Relaxed structures from a DFT study of the aqueous cleavage of the Sn-O bond of Sn(OH)3-OSi(OH)3 (a cluster model of a silicate of Sn) by HF2⁻; 3 further explicit waters

They can include metastable forms and fragments. Learned potentials proposed many of the starting structures.

The reactants' complex (2 F, 13 H, 10 O, 1 Si and 1 Sn atoms, charge -1, singlet), relaxed in B3LYP-D4 in a continuum of water:
27
pbc="F F F"
O -0.53 -2.154 -2.397
Si -1.39 -2.067 -0.994
O -2.939 -2.545 -1.29
O -0.881 -3.168 0.103
O -1.302 -0.559 -0.409
Sn 0.016 0.947 -0.685
O 0.589 0.323 -2.533
O -1.267 2.329 -1.391
O -0.318 1.551 1.345
F 1.609 3.1 1.707
F 0.934 -2.117 1.633
O 1.63 2.421 -0.61
O 1.616 -0.254 0.201
O -0.566 -0.468 2.977
H -0.034 -1.322 -2.607
H -3.391 -2.135 -2.042
H -0.17 -2.841 0.721
H 1.548 0.381 -2.663
H -1.766 2.737 -0.666
H -0.401 0.79 2.012
H 0.014 -1.156 2.55
H 1.713 2.801 0.378
H 1.453 3.178 -1.195
H 2.246 -0.588 -0.459
H 1.344 -1.062 0.806
H 0.422 2.182 1.654
H -0.181 -0.307 3.852

The products' complex (2 F, 13 H, 10 O, 1 Si and 1 Sn atoms, charge -1, singlet), relaxed in B3LYP-D4 in a continuum of water:
27
pbc="F F F"
O 0.632 1.434 4.707
Si 0.335 0.805 3.223
O 0.545 -0.805 3.41
O 1.405 1.433 2.152
O -1.199 1.168 2.78
Sn -0.426 -1.018 -0.553
O -1.731 0.266 0.348
O -0.044 -2.07 1.149
O 1.146 0.283 -0.239
F -1.897 -2.262 -1.139
F 0.834 -2.174 -1.674
O -0.873 0.053 -2.44
O 0.343 -1.507 -4.236
O 0.527 2.283 -1.965
H 0.57 2.393 4.822
H 0.331 -1.346 2.595
H 1.354 1.045 1.234
H -2.056 0.945 -0.263
H -0.689 -2.784 1.279
H 0.021 2.984 -1.527
H 1.988 -0.117 -0.507
H 0.646 -1.978 -3.428
H -0.439 0.954 -2.423
H -0.506 -0.433 -3.233
H -1.453 0.872 1.857
H -0.235 -2.135 -4.697
H 0.873 1.711 -1.232

An intermediate (2 F, 13 H, 10 O, 1 Si and 1 Sn atoms, charge -1, singlet), relaxed in B3LYP-D4 in a continuum of water:
27
pbc="F F F"
O -3.094 -2.697 -0.68
Si -1.565 -2.267 -0.235
O -1.558 -2.585 1.369
O -0.486 -3.205 -1.051
O -1.249 -0.707 -0.534
Sn 0.384 0.304 -1.159
O 2.053 1.447 -1.427
O 1.035 -1.322 -2.217
O -0.419 1.924 0.044
F 0.061 -0.97 2.601
F -0.589 1.101 -2.726
O 1.421 -0.387 0.643
O -1.34 1.207 2.379
O 1.641 3.64 0.07
H -3.277 -2.751 -1.629
H -0.944 -2.013 1.908
H 0.186 -2.664 -1.548
H 2.206 1.616 -2.37
H 2.003 -1.387 -2.214
H -0.795 1.652 0.947
H 2.162 0.177 0.919
H -0.857 0.349 2.536
H 0.865 -0.616 1.492
H -2.278 0.97 2.321
H 0.25 2.648 0.199
H 1.994 2.914 -0.509
H 2.19 3.623 0.869

An intermediate (2 F, 13 H, 10 O, 1 Si and 1 Sn atoms, charge -1, singlet), relaxed in B3LYP-D4 in a continuum of water:
27
pbc="F F F"
O -3.12 1.401 0.793
Si -2.336 1.361 -0.66
O -1.56 2.774 -0.947
O -3.462 1.332 -1.864
O -1.337 0.095 -0.704
Sn -0.455 -1.072 0.702
O 0.55 -2.3 1.995
O 1.093 -1.424 -0.802
O 0.537 0.55 1.462
F -1.406 -2.683 -0.057
F -2.037 -0.774 1.971
O 1.859 0.734 -2.102
O 1.039 2.505 -0.207
O 2.948 -2.565 0.778
H -2.876 0.659 1.388
H -0.608 2.799 -0.675
H -4.156 0.66 -1.798
H 0.11 -3.162 2.056
H 1.389 -0.603 -1.31
H 2.15 -2.596 1.37
H 1.195 0.292 2.125
H 0.926 1.804 0.506
H 1.902 -1.837 -0.392
H 1.31 0.864 -2.891
H 1.583 3.21 0.175
H 1.608 1.469 -1.488
H 3.155 -3.49 0.574

An intermediate (2 F, 13 H, 10 O, 1 Si and 1 Sn atoms, charge -1, singlet), relaxed in B3LYP-D4 in a continuum of water:
27
pbc="F F F"
O 1.722 -2.79 -1.177
Si 0.738 -2.055 -0.095
O 1.18 -2.358 1.436
O -0.74 -2.587 -0.49
O 0.819 -0.392 -0.262
Sn 0.676 1.219 1.32
O 1.79 -0.051 2.484
O -1.041 0.361 2.007
O -0.46 2.313 0.033
F 0.731 2.683 2.71
F 2.355 1.944 0.457
O -2.071 1.147 -1.715
O 0.304 0.299 -2.693
O -2.611 -0.839 0.175
H 2.679 -2.738 -1.03
H 1.488 -1.548 1.952
H -1.509 -1.984 -0.252
H 2.737 0.149 2.41
H -0.864 -0.216 2.765
H 0.097 2.941 -0.454
H 0.665 -0.051 -1.213
H -1.529 1.654 -1.041
H -2.702 1.779 -2.09
H 0.827 1.046 -3.022
H -0.61 0.654 -2.554
H -2.578 -0.185 -0.558
H -2.092 -0.395 0.899
